Relaxed structures from a DFT study of the etch step (*O)3Si(OH) + COF2(g) → (*O)3SiF + COF(OH)(g) (COF2 replacing OH) on α-cristobalite SiO2(101) with 4.9 single silanols per nm²

They can include metastable forms and reference structures, such as a clean host or a free molecule. Learned potentials proposed many of the starting structures, and made any amorphous part.

A slab (CF2H16O65Si32), relaxed in r2SCAN+rVV10 with the first 40 atoms held:
116
Lattice="12.8567 0 0 -2.0524 12.6918 0 0 0 25" pbc="T T F"
H 7.08 2.814 6
H 3.353 5.987 6
H -0.375 9.16 6
H 8.755 12.333 6
H 1.73 0.184 6.474
H 10.859 3.357 6.474
H 7.132 6.53 6.474
H 3.405 9.703 6.474
O 5.86 1.102 7.332
O 2.133 4.275 7.332
O 11.262 7.448 7.332
O 7.535 10.621 7.332
Si 6.589 2.542 7.355
Si 2.862 5.715 7.355
Si -0.866 8.888 7.355
Si 8.264 12.061 7.355
Si 2.254 0.295 7.843
O 9.267 0.518 7.774
Si 11.383 3.467 7.843
O 5.539 3.691 7.774
Si 7.656 6.64 7.843
O 1.812 6.864 7.774
Si 3.929 9.813 7.843
O 10.941 10.037 7.774
O 0 2.816 7.898
O 9.129 5.989 7.898
O 5.402 9.162 7.898
O 1.675 12.335 7.898
Si 5.232 0.017 8.345
O 2.383 1.84 8.29
Si 1.505 3.19 8.345
O 11.512 5.013 8.29
Si 10.634 6.363 8.345
O 7.785 8.186 8.29
Si 6.907 9.536 8.345
O 4.058 11.358 8.29
O 7.806 2.577 8.414
O 4.078 5.75 8.414
O 0.351 8.923 8.414
O 9.481 12.096 8.414
Si 9.108 1.72 8.851
O 10.408 2.677 8.864
Si 5.378 4.893 8.854
O 6.681 5.848 8.863
Si 1.65 8.065 8.855
O 2.953 9.021 8.863
Si 10.776 11.237 8.85
O -0.774 12.188 8.865
O 5.234 0.631 9.842
O 1.53 3.833 9.821
O 10.662 7.007 9.822
O 6.936 10.181 9.821
O 10.536 10.659 10.338
O 8.93 1.149 10.352
O 5.197 4.33 10.359
O 1.463 7.493 10.355
O 0.11 2.141 11.238
O 9.214 5.332 11.227
O 5.472 8.51 11.216
Si 4.592 0.407 11.305
Si 0.867 3.573 11.264
Si 9.993 6.752 11.261
Si 6.264 9.922 11.256
O 1.753 11.686 11.328
O -0.169 4.767 11.598
O 8.965 7.949 11.599
O 5.244 11.128 11.595
O 3.599 1.63 11.657
Si 9.419 1.359 11.883
Si 5.677 4.545 11.893
Si 1.931 7.693 11.894
Si 11.047 10.839 11.863
O -0.346 10.188 12.016
O 10.889 0.752 12.131
O 7.147 3.931 12.141
O 3.41 7.093 12.133
O 9.523 2.922 12.269
O 5.794 6.111 12.274
O 2.039 9.253 12.291
O -1.662 12.399 12.254
O 5.774 0.421 12.417
Si 12.444 1.1 12.374
O 2.029 3.616 12.385
Si 8.696 4.303 12.374
O 11.151 6.768 12.389
Si 4.952 7.484 12.367
O 7.416 9.936 12.389
Si 1.163 10.609 12.395
Si -0.389 5.895 12.742
Si 8.735 9.07 12.748
Si 5.055 12.255 12.74
O 8.367 0.569 12.824
Si 3.353 2.776 12.782
O 4.63 3.768 12.848
O 0.888 6.882 12.83
O 10.007 10.064 12.833
O -0.177 1.779 13.837
O 8.925 4.998 13.832
O 5.173 8.204 13.817
O 1.158 11.221 13.89
H 0.723 1.718 14.187
O 2.982 2.137 14.223
H 9.833 4.96 14.167
O -0.746 5.174 14.16
H 6.076 8.161 14.163
O 8.38 8.343 14.162
H 4.964 10.59 14.245
O 4.811 11.541 14.187
H -0.357 4.309 14.328
H 8.734 7.458 14.306
H 1.975 11.457 14.338
H 3.592 1.527 14.659
F 6.677 1.436 15.377
O 4.754 0.388 15.682
C 5.898 0.548 15.934
F 4.51 12.606 16.857

A slab (CF2H16O65Si32), relaxed in r2SCAN+rVV10 with the first 40 atoms held:
116
Lattice="12.8567 0 0 -2.0524 12.6918 0 0 0 25" pbc="T T F"
H 7.08 2.814 6
H 3.353 5.987 6
H -0.375 9.16 6
H 8.755 12.333 6
H 1.73 0.184 6.474
H 10.859 3.357 6.474
H 7.132 6.53 6.474
H 3.405 9.703 6.474
O 5.86 1.102 7.332
O 2.133 4.275 7.332
O 11.262 7.448 7.332
O 7.535 10.621 7.332
Si 6.589 2.542 7.355
Si 2.862 5.715 7.355
Si -0.866 8.888 7.355
Si 8.264 12.061 7.355
Si 2.254 0.295 7.843
O 9.267 0.518 7.774
Si 11.383 3.467 7.843
O 5.539 3.691 7.774
Si 7.656 6.64 7.843
O 1.812 6.864 7.774
Si 3.929 9.813 7.843
O 10.941 10.037 7.774
O 0 2.816 7.898
O 9.129 5.989 7.898
O 5.402 9.162 7.898
O 1.675 12.335 7.898
Si 5.232 0.017 8.345
O 2.383 1.84 8.29
Si 1.505 3.19 8.345
O 11.512 5.013 8.29
Si 10.634 6.363 8.345
O 7.785 8.186 8.29
Si 6.907 9.536 8.345
O 4.058 11.358 8.29
O 7.806 2.577 8.414
O 4.078 5.75 8.414
O 0.351 8.923 8.414
O 9.481 12.096 8.414
Si 10.775 11.237 8.849
Si 9.109 1.721 8.851
O 10.408 2.679 8.863
Si 5.378 4.892 8.855
O 6.681 5.847 8.862
Si 1.649 8.064 8.854
O 2.952 9.02 8.864
O -0.774 12.187 8.866
O 5.238 0.629 9.841
O 1.534 3.835 9.819
O 10.672 7.008 9.82
O 6.924 10.178 9.824
O 10.53 10.659 10.337
O 8.942 1.155 10.354
O 5.194 4.328 10.359
O 1.453 7.494 10.354
O 0.14 2.119 11.229
O 9.212 5.328 11.205
O 5.473 8.508 11.234
Si 4.607 0.401 11.31
Si 0.88 3.56 11.262
Si 9.997 6.744 11.254
Si 6.265 9.921 11.27
O 1.753 11.683 11.315
O -0.171 4.74 11.601
O 8.972 7.941 11.59
O 5.252 11.125 11.631
O 3.608 1.62 11.658
Si 9.432 1.371 11.885
Si 5.677 4.537 11.893
Si 1.923 7.675 11.893
Si 11.045 10.826 11.86
O -0.345 10.17 12.003
O 10.904 0.765 12.136
O 7.151 3.927 12.129
O 3.403 7.079 12.119
O 9.538 2.936 12.269
O 5.791 6.103 12.275
O 2.019 9.232 12.318
O -1.66 12.381 12.269
O 5.791 0.415 12.41
Si 12.461 1.095 12.376
O 2.041 3.611 12.383
Si 8.696 4.308 12.361
O 11.152 6.746 12.387
Si 4.943 7.474 12.371
O 7.432 9.925 12.388
Si 1.167 10.605 12.369
Si -0.392 5.869 12.742
Si 8.743 9.051 12.748
O 8.379 0.593 12.827
Si 3.361 2.763 12.785
O 0.884 6.86 12.831
O 10.019 10.044 12.838
Si 5.076 12.267 12.768
O 4.638 3.755 12.853
O -0.146 1.784 13.832
O 8.918 5.025 13.812
O 5.123 8.178 13.832
O 1.301 11.327 13.815
H 0.767 1.758 14.156
O 2.976 2.12 14.219
H 9.821 4.977 14.16
O -0.744 5.151 14.162
H 8.683 7.39 14.245
H 6.026 8.206 14.176
O 8.403 8.309 14.156
O 4.928 11.597 14.242
H -0.384 4.27 14.311
H 4.718 10.658 14.276
H 1.086 10.849 14.617
H 3.58 1.504 14.661
F 6.626 1.542 15.254
O 4.735 0.528 15.8
C 5.895 0.699 15.938
F 6.64 0.131 16.845

A slab (CF2H16O65Si32), relaxed in r2SCAN+rVV10 with the first 40 atoms held:
116
Lattice="12.8567 0 0 -2.0524 12.6918 0 0 0 25" pbc="T T F"
H 7.08 2.814 6
H 3.353 5.987 6
H -0.375 9.16 6
H 8.755 12.333 6
H 1.73 0.184 6.474
H 10.859 3.357 6.474
H 7.132 6.53 6.474
H 3.405 9.703 6.474
O 5.86 1.102 7.332
O 2.133 4.275 7.332
O 11.262 7.448 7.332
O 7.535 10.621 7.332
Si 6.589 2.542 7.355
Si 2.862 5.715 7.355
Si -0.866 8.888 7.355
Si 8.264 12.061 7.355
Si 2.254 0.295 7.843
O 9.267 0.518 7.774
Si 11.383 3.467 7.843
O 5.539 3.691 7.774
Si 7.656 6.64 7.843
O 1.812 6.864 7.774
Si 3.929 9.813 7.843
O 10.941 10.037 7.774
O 0 2.816 7.898
O 9.129 5.989 7.898
O 5.402 9.162 7.898
O 1.675 12.335 7.898
Si 5.232 0.017 8.345
O 2.383 1.84 8.29
Si 1.505 3.19 8.345
O 11.512 5.013 8.29
Si 10.634 6.363 8.345
O 7.785 8.186 8.29
Si 6.907 9.536 8.345
O 4.058 11.358 8.29
O 7.806 2.577 8.414
O 4.078 5.75 8.414
O 0.351 8.923 8.414
O 9.481 12.096 8.414
Si 9.108 1.721 8.848
O 10.408 2.679 8.862
Si 5.378 4.891 8.851
O 6.678 5.849 8.863
Si 1.651 8.064 8.855
O 2.952 9.021 8.863
Si 10.777 11.238 8.851
O -0.775 12.19 8.864
O 5.255 0.64 9.833
O 1.527 3.836 9.822
O 10.659 7.017 9.818
O 6.905 10.172 9.829
O 8.938 1.15 10.348
O 5.194 4.296 10.342
O 10.549 10.669 10.345
O 1.473 7.48 10.352
O 0.087 2.176 11.249
O 9.161 5.386 11.218
Si 4.578 0.43 11.28
Si 0.859 3.6 11.266
Si 9.97 6.787 11.252
O 5.427 8.579 11.303
Si 6.238 9.981 11.284
O 1.689 11.736 11.276
O 3.589 1.672 11.583
O -0.164 4.806 11.594
O 8.964 8.006 11.578
O 5.261 11.219 11.618
Si 9.415 1.402 11.875
Si 5.666 4.539 11.872
Si 1.923 7.711 11.893
Si 11.05 10.868 11.872
O 7.135 3.932 12.144
O -0.343 10.228 12.06
O 10.875 0.778 12.155
O 9.541 2.976 12.214
O 5.784 6.117 12.185
O 3.389 7.1 12.181
O 2.038 9.282 12.236
O -1.669 12.432 12.251
O 5.726 0.441 12.419
Si 12.43 1.13 12.383
O 2.017 3.633 12.397
Si 8.68 4.332 12.359
O 11.122 6.785 12.388
Si 4.939 7.476 12.39
O 7.413 9.989 12.4
Si 1.186 10.646 12.369
Si 3.347 2.777 12.743
Si -0.406 5.93 12.739
Si 8.728 9.112 12.738
O 8.344 0.665 12.829
O 4.609 3.785 12.839
O 0.857 6.934 12.832
O 10.003 10.1 12.843
Si 5.035 12.339 12.774
O -0.183 1.8 13.849
O 8.917 5.011 13.823
O 1.383 11.315 13.834
O 5.186 8.05 13.896
O 8.363 8.371 14.145
H 0.727 1.763 14.175
O 3.004 2.039 14.154
H 9.825 4.969 14.155
O -0.759 5.205 14.156
H 6.114 8.14 14.158
O 4.798 11.675 14.233
H 3.443 1.201 14.336
H -0.358 4.348 14.331
H 8.739 7.498 14.3
H 1.863 10.772 14.474
H 5.561 11.327 14.699
O 2.601 9.116 15.27
C 3.523 8.676 15.855
F 3.663 7.432 16.229
F 4.54 9.365 16.317

A slab (CF2H16O65Si32), relaxed in r2SCAN+rVV10 with the first 40 atoms held:
116
Lattice="12.8567 0 0 -2.0524 12.6918 0 0 0 25" pbc="T T F"
H 7.08 2.814 6
H 3.353 5.987 6
H -0.375 9.16 6
H 8.755 12.333 6
H 1.73 0.184 6.474
H 10.859 3.357 6.474
H 7.132 6.53 6.474
H 3.405 9.703 6.474
O 5.86 1.102 7.332
O 2.133 4.275 7.332
O 11.262 7.448 7.332
O 7.535 10.621 7.332
Si 6.589 2.542 7.355
Si 2.862 5.715 7.355
Si -0.866 8.888 7.355
Si 8.264 12.061 7.355
Si 2.254 0.295 7.843
O 9.267 0.518 7.774
Si 11.383 3.467 7.843
O 5.539 3.691 7.774
Si 7.656 6.64 7.843
O 1.812 6.864 7.774
Si 3.929 9.813 7.843
O 10.941 10.037 7.774
O 0 2.816 7.898
O 9.129 5.989 7.898
O 5.402 9.162 7.898
O 1.675 12.335 7.898
Si 5.232 0.017 8.345
O 2.383 1.84 8.29
Si 1.505 3.19 8.345
O 11.512 5.013 8.29
Si 10.634 6.363 8.345
O 7.785 8.186 8.29
Si 6.907 9.536 8.345
O 4.058 11.358 8.29
O 7.806 2.577 8.414
O 4.078 5.75 8.414
O 0.351 8.923 8.414
O 9.481 12.096 8.414
Si 9.108 1.72 8.851
O 10.408 2.677 8.863
Si 5.379 4.893 8.854
O 6.681 5.848 8.863
Si 1.65 8.065 8.855
O 2.952 9.021 8.863
Si 10.776 11.237 8.85
O -0.774 12.188 8.865
O 5.234 0.63 9.842
O 1.528 3.833 9.821
O 10.662 7.008 9.821
O 6.936 10.182 9.82
O 10.534 10.657 10.336
O 8.931 1.146 10.351
O 5.199 4.328 10.358
O 1.465 7.493 10.355
O 0.108 2.146 11.242
O 9.21 5.338 11.228
O 5.467 8.517 11.218
Si 4.592 0.411 11.307
Si 0.866 3.577 11.265
Si 9.991 6.757 11.26
Si 6.262 9.927 11.256
O 1.75 11.692 11.333
O -0.168 4.772 11.599
O 8.965 7.956 11.596
O 5.246 11.136 11.594
O 3.601 1.636 11.656
Si 9.421 1.361 11.881
Si 5.679 4.547 11.891
Si 1.933 7.696 11.894
Si 11.047 10.839 11.86
O -0.347 10.186 12.013
O 10.89 0.751 12.132
O 7.148 3.933 12.143
O 3.41 7.095 12.137
O -1.659 12.4 12.247
O 9.527 2.926 12.26
O 5.796 6.114 12.266
O 2.04 9.257 12.289
O 5.773 0.424 12.42
Si 12.444 1.1 12.375
O 2.029 3.62 12.386
Si 8.697 4.304 12.374
O 11.15 6.772 12.389
Si 4.954 7.486 12.367
O 7.414 9.94 12.389
Si 1.161 10.611 12.396
Si -0.39 5.901 12.742
Si 8.734 9.075 12.746
Si 5.057 12.261 12.741
O 8.366 0.577 12.824
Si 3.354 2.781 12.781
O 4.63 3.774 12.848
O 0.887 6.888 12.83
O 10.005 10.069 12.833
O -0.176 1.771 13.84
O 8.932 4.992 13.834
O 5.18 8.201 13.819
O 1.147 11.216 13.894
H 0.725 1.711 14.189
O 2.986 2.14 14.222
H 9.841 4.954 14.165
O -0.75 5.185 14.161
H 6.084 8.155 14.162
O 8.377 8.349 14.16
H 4.976 10.595 14.246
O 4.819 11.546 14.188
H -0.343 4.331 14.344
H 8.749 7.474 14.316
H 1.956 11.48 14.34
H 3.599 1.531 14.656
F 6.688 1.416 15.419
O 4.752 0.374 15.661
C 5.892 0.522 15.941
F 4.478 12.561 16.868

A slab (FH15O63Si32), relaxed in r2SCAN+rVV10 with the first 40 atoms held:
111
Lattice="12.8567 0 0 -2.0524 12.6918 0 0 0 25" pbc="T T F"
H 7.08 2.814 6
H 3.353 5.987 6
H -0.375 9.16 6
H 8.755 12.333 6
H 1.73 0.184 6.474
H 10.859 3.357 6.474
H 7.132 6.53 6.474
H 3.405 9.703 6.474
O 5.86 1.102 7.332
O 2.133 4.275 7.332
O 11.262 7.448 7.332
O 7.535 10.621 7.332
Si 6.589 2.542 7.355
Si 2.862 5.715 7.355
Si -0.866 8.888 7.355
Si 8.264 12.061 7.355
Si 2.254 0.295 7.843
O 9.267 0.518 7.774
Si 11.383 3.467 7.843
O 5.539 3.691 7.774
Si 7.656 6.64 7.843
O 1.812 6.864 7.774
Si 3.929 9.813 7.843
O 10.941 10.037 7.774
O 0 2.816 7.898
O 9.129 5.989 7.898
O 5.402 9.162 7.898
O 1.675 12.335 7.898
Si 5.232 0.017 8.345
O 2.383 1.84 8.29
Si 1.505 3.19 8.345
O 11.512 5.013 8.29
Si 10.634 6.363 8.345
O 7.785 8.186 8.29
Si 6.907 9.536 8.345
O 4.058 11.358 8.29
O 7.806 2.577 8.414
O 4.078 5.75 8.414
O 0.351 8.923 8.414
O 9.481 12.096 8.414
Si 9.108 1.72 8.849
Si 10.778 11.239 8.846
O 10.408 2.677 8.863
Si 5.376 4.891 8.854
O 6.679 5.847 8.864
Si 1.648 8.065 8.852
O 2.953 9.019 8.866
O -0.771 12.189 8.865
O 5.265 0.627 9.84
O 1.55 3.844 9.816
O 10.648 7.005 9.824
O 6.922 10.158 9.835
O 8.942 1.136 10.346
O 5.18 4.311 10.348
O 10.553 10.665 10.335
O 1.431 7.503 10.351
O 0.16 2.123 11.206
Si 4.639 0.38 11.303
Si 0.9 3.562 11.26
O 9.219 5.35 11.265
Si 10.009 6.762 11.285
O 5.488 8.512 11.305
Si 6.307 9.908 11.302
O 1.828 11.643 11.318
O 3.61 1.572 11.645
O -0.148 4.734 11.614
O 9.006 7.971 11.65
O 5.295 11.12 11.666
Si 11.099 10.846 11.845
Si 9.471 1.37 11.86
Si 5.693 4.494 11.876
Si 1.944 7.645 11.879
O 3.422 7.022 12.027
O -0.294 10.174 11.974
O 10.938 0.741 12.089
O 7.164 3.865 12.062
O 9.579 2.933 12.223
O -1.59 12.404 12.24
Si 12.488 1.093 12.346
O 5.805 6.055 12.273
O 2.063 9.197 12.341
O 5.816 0.417 12.417
O 2.066 3.589 12.38
Si 8.694 4.28 12.368
O 11.198 6.757 12.381
Si 4.95 7.415 12.376
O 7.475 9.924 12.412
Si 1.218 10.575 12.365
Si 5.118 12.3 12.75
O 8.429 0.598 12.83
Si 3.377 2.725 12.762
O 4.66 3.702 12.839
Si -0.368 5.864 12.757
O 0.924 6.839 12.838
Si 8.815 9.097 12.807
O 10.081 10.099 12.844
O -0.155 1.787 13.806
O 1.333 11.303 13.82
O 8.801 4.9 13.859
O 5.171 7.963 13.889
H 4.87 8.845 14.121
H 0.747 1.758 14.154
O 3.007 2.036 14.192
H 9.68 5.086 14.211
O -0.71 5.158 14.179
F 4.945 11.63 14.172
H -0.421 4.248 14.305
O 8.694 8.459 14.283
H 3.464 1.22 14.417
H 7.934 7.9 14.468
H 1.108 10.787 14.597

A slab (FH15O63Si32), relaxed in r2SCAN+rVV10 with the first 40 atoms held:
111
Lattice="12.8567 0 0 -2.0524 12.6918 0 0 0 25" pbc="T T F"
H 7.08 2.814 6
H 3.353 5.987 6
H -0.375 9.16 6
H 8.755 12.333 6
H 1.73 0.184 6.474
H 10.859 3.357 6.474
H 7.132 6.53 6.474
H 3.405 9.703 6.474
O 5.86 1.102 7.332
O 2.133 4.275 7.332
O 11.262 7.448 7.332
O 7.535 10.621 7.332
Si 6.589 2.542 7.355
Si 2.862 5.715 7.355
Si -0.866 8.888 7.355
Si 8.264 12.061 7.355
Si 2.254 0.295 7.843
O 9.267 0.518 7.774
Si 11.383 3.467 7.843
O 5.539 3.691 7.774
Si 7.656 6.64 7.843
O 1.812 6.864 7.774
Si 3.929 9.813 7.843
O 10.941 10.037 7.774
O 0 2.816 7.898
O 9.129 5.989 7.898
O 5.402 9.162 7.898
O 1.675 12.335 7.898
Si 5.232 0.017 8.345
O 2.383 1.84 8.29
Si 1.505 3.19 8.345
O 11.512 5.013 8.29
Si 10.634 6.363 8.345
O 7.785 8.186 8.29
Si 6.907 9.536 8.345
O 4.058 11.358 8.29
O 7.806 2.577 8.414
O 4.078 5.75 8.414
O 0.351 8.923 8.414
O 9.481 12.096 8.414
Si 9.107 1.72 8.846
Si 10.778 11.239 8.848
O 10.408 2.675 8.864
Si 5.377 4.892 8.851
O 6.68 5.847 8.864
Si 1.647 8.065 8.855
O 2.953 9.018 8.864
O -0.772 12.19 8.864
O 5.271 0.63 9.838
O 1.555 3.822 9.828
O 10.65 7.006 9.823
O 6.923 10.16 9.834
O 8.921 1.133 10.338
O 5.186 4.31 10.346
O 10.549 10.679 10.342
O 1.433 7.504 10.354
O 0.155 2.096 11.211
Si 4.646 0.357 11.295
Si 0.911 3.527 11.273
O 9.255 5.329 11.269
Si 10.028 6.751 11.289
O 5.51 8.497 11.297
Si 6.318 9.899 11.303
O 1.838 11.622 11.296
O 3.606 1.544 11.645
O -0.125 4.703 11.641
O 9.014 7.945 11.665
O 5.298 11.101 11.678
Si 9.465 1.347 11.848
Si -1.743 10.83 11.85
Si 5.719 4.495 11.865
Si 1.955 7.642 11.881
O -0.276 10.173 11.942
O 10.928 0.695 12.036
O 7.187 3.858 12.047
O 3.435 7.015 12.012
O 9.595 2.907 12.223
Si 12.465 1.063 12.337
O 5.825 6.052 12.273
O 2.077 9.189 12.349
O -1.584 12.388 12.281
O 5.819 0.4 12.414
O 2.073 3.513 12.403
Si 8.719 4.26 12.366
O 11.227 6.749 12.372
Si 4.96 7.408 12.369
O 7.494 9.919 12.403
Si 1.231 10.565 12.375
O 8.429 0.585 12.828
Si 3.423 2.702 12.759
O 4.688 3.699 12.832
Si -0.347 5.853 12.765
O 0.95 6.817 12.84
Si 8.824 9.084 12.811
O 10.102 10.071 12.844
Si 5.118 12.283 12.757
O -0.246 1.773 13.801
O 8.812 4.869 13.861
O 5.173 7.957 13.884
O 1.345 11.168 13.873
H 1.146 12.097 14.026
O 3.194 1.962 14.2
H 9.681 5.095 14.212
O -0.701 5.156 14.189
H 4.75 8.776 14.153
F 4.948 11.633 14.186
H 0.583 1.629 14.268
H -0.458 4.229 14.293
O 8.683 8.457 14.29
H 7.879 7.97 14.491
H 3.799 2.181 14.913

A slab (FH15O63Si32), relaxed in r2SCAN+rVV10 with the first 40 atoms held:
111
Lattice="12.8567 0 0 -2.0524 12.6918 0 0 0 25" pbc="T T F"
H 7.08 2.814 6
H 3.353 5.987 6
H -0.375 9.16 6
H 8.755 12.333 6
H 1.73 0.184 6.474
H 10.859 3.357 6.474
H 7.132 6.53 6.474
H 3.405 9.703 6.474
O 5.86 1.102 7.332
O 2.133 4.275 7.332
O 11.262 7.448 7.332
O 7.535 10.621 7.332
Si 6.589 2.542 7.355
Si 2.862 5.715 7.355
Si -0.866 8.888 7.355
Si 8.264 12.061 7.355
Si 2.254 0.295 7.843
O 9.267 0.518 7.774
Si 11.383 3.467 7.843
O 5.539 3.691 7.774
Si 7.656 6.64 7.843
O 1.812 6.864 7.774
Si 3.929 9.813 7.843
O 10.941 10.037 7.774
O 0 2.816 7.898
O 9.129 5.989 7.898
O 5.402 9.162 7.898
O 1.675 12.335 7.898
Si 5.232 0.017 8.345
O 2.383 1.84 8.29
Si 1.505 3.19 8.345
O 11.512 5.013 8.29
Si 10.634 6.363 8.345
O 7.785 8.186 8.29
Si 6.907 9.536 8.345
O 4.058 11.358 8.29
O 7.806 2.577 8.414
O 4.078 5.75 8.414
O 0.351 8.923 8.414
O 9.481 12.096 8.414
Si 9.109 1.722 8.848
Si 10.777 11.237 8.85
O 10.408 2.678 8.863
Si 5.378 4.891 8.854
O 6.679 5.848 8.863
Si 1.649 8.065 8.854
O 2.952 9.02 8.865
O -0.773 12.189 8.865
O 5.259 0.633 9.837
O 1.537 3.835 9.822
O 10.668 7.014 9.818
O 6.901 10.166 9.833
O 8.942 1.148 10.348
O 5.197 4.302 10.347
O 10.547 10.664 10.34
O 1.442 7.5 10.353
O 0.129 2.14 11.235
O 9.189 5.362 11.21
Si 4.603 0.402 11.288
Si 0.88 3.574 11.266
Si 9.991 6.768 11.254
O 5.476 8.532 11.315
Si 6.273 9.938 11.301
O 1.755 11.684 11.291
O 3.591 1.616 11.613
O -0.16 4.761 11.606
O 8.984 7.978 11.594
O 5.274 11.16 11.663
Si 9.445 1.392 11.869
Si 5.682 4.52 11.879
Si 1.931 7.672 11.888
Si 11.067 10.845 11.862
O -0.322 10.195 12.014
O 10.904 0.762 12.127
O 7.156 3.909 12.121
O 3.402 7.051 12.085
O 9.566 2.961 12.223
O 5.794 6.087 12.237
O 2.041 9.231 12.314
O -1.639 12.405 12.255
O 5.766 0.429 12.415
Si 12.459 1.104 12.373
O 2.043 3.611 12.391
Si 8.698 4.316 12.353
O 11.15 6.761 12.383
Si 4.935 7.446 12.4
O 7.457 9.965 12.399
Si 1.199 10.605 12.364
Si -0.393 5.891 12.745
O 8.378 0.648 12.826
Si 3.362 2.747 12.752
O 4.638 3.735 12.836
O 0.885 6.877 12.835
Si 8.763 9.084 12.76
O 10.042 10.073 12.845
Si 5.078 12.33 12.756
O -0.165 1.782 13.836
O 8.921 5.002 13.815
O 1.352 11.328 13.818
O 5.043 8.038 13.9
H 0.742 1.748 14.171
O 3.006 2.031 14.172
H 9.823 4.953 14.162
O -0.757 5.179 14.165
O 8.437 8.354 14.173
F 4.915 11.695 14.188
H 8.727 7.442 14.286
H 5.917 8.236 14.253
H 3.444 1.196 14.367
H -0.358 4.323 14.352
H 1.554 10.771 14.573
